Relaxed structures from a DFT study of the aqueous cleavage of the Si-O bond of SiF-O at a corner of the cage Si4O6, whose other corners bear H (a cluster model of SiO2) by HF with H3O⁺; 3 further explicit waters, its parts already together

They can include metastable forms and fragments. Learned potentials proposed many of the starting structures.

The reactants' complex (2 F, 13 H, 10 O and 4 Si atoms, charge +1, singlet), relaxed in B3LYP-D4 in a continuum of water:
29
pbc="F F F"
F -3.188 -1.29 1.104
Si -2.302 -0.993 -0.159
O -3.078 -1.287 -1.565
Si -2.236 -1.002 -2.978
O -0.849 -1.895 -2.804
Si 0.103 -1.67 -1.474
O 0.422 -0.03 -1.452
Si -0.865 1.033 -1.508
O -1.735 0.572 -2.833
O -1.808 0.574 -0.205
O -0.925 -1.886 -0.175
F 2.905 -1.107 1.467
O -0.355 1.226 2.273
O 2.745 0.827 -0.187
O 1.666 2.635 1.117
O 0.713 -1.257 2.35
H -2.994 -1.287 -4.184
H 1.296 -2.497 -1.42
H -0.472 2.431 -1.479
H 0.307 -0.346 2.36
H 0.929 2.193 1.613
H -0.748 1.562 3.095
H -1.078 1.213 1.619
H 2.033 0.539 -0.808
H 2.876 0.053 0.45
H 2.248 3.027 1.787
H 2.319 1.63 0.388
H 0.163 -1.782 1.743
H 1.906 -1.186 1.868

The products' complex (2 F, 13 H, 10 O and 4 Si atoms, charge +1, singlet), relaxed in B3LYP-D4 in a continuum of water:
29
pbc="F F F"
F -1.07 0.431 3.859
Si -0.37 -0.112 2.547
O 1.141 -0.589 2.846
Si 2.561 -0.021 2.191
O 2.183 1.527 1.74
Si 0.959 1.743 0.655
O 1.362 0.831 -0.651
Si 2.36 -0.504 -0.77
O 2.827 -0.818 0.788
O 1.569 -1.741 -1.435
O -0.357 1.028 1.393
F -1.256 -1.343 2.072
O -2.221 -0.293 -1.762
O -3.047 1.131 0.204
O -0.97 -2.357 -0.728
O -0.433 1.151 -2.878
H 3.66 -0.12 3.139
H 0.678 3.129 0.316
H 3.528 -0.196 -1.59
H 0.656 -2.002 -1.144
H -2.577 0.282 -0.988
H -1.502 0.263 -2.249
H -1.767 -1.103 -1.364
H -3.52 1.937 -0.057
H -2.238 1.435 0.653
H -1.111 -2.385 0.234
H -1.273 -3.217 -1.063
H 0.313 1.117 -2.247
H -0.086 0.797 -3.712

An intermediate (2 F, 13 H, 10 O and 4 Si atoms, charge +1, singlet), relaxed in B3LYP-D4 in a continuum of water:
29
pbc="F F F"
F -0.286 -0.968 -1.766
Si 0.923 -0.463 -0.802
O 2.458 -1.106 -0.777
Si 3.355 -1.227 0.594
O 3.149 0.229 1.372
Si 1.623 0.727 1.787
O 0.984 -0.534 2.646
Si 0.971 -2.001 1.863
O 2.564 -2.33 1.545
O 0.279 -1.69 0.403
O 0.78 0.776 0.36
F 1.317 0.667 -2.002
O -0.533 2.642 -2.601
O -2.232 -1.906 0.289
O -1.338 2.292 -0.243
O -3.204 0.42 -0.343
H 4.753 -1.561 0.36
H 1.595 1.995 2.503
H 0.308 -3.048 2.632
H 0.219 2.013 -2.572
H -1.186 -1.838 0.307
H -1.074 2.522 -1.232
H -0.142 3.513 -2.775
H -2.627 -1.001 0.027
H -2.49 -2.558 -0.389
H -2.092 1.62 -0.274
H -0.545 1.798 0.115
H -3.56 0.387 -1.249
H -3.968 0.63 0.223
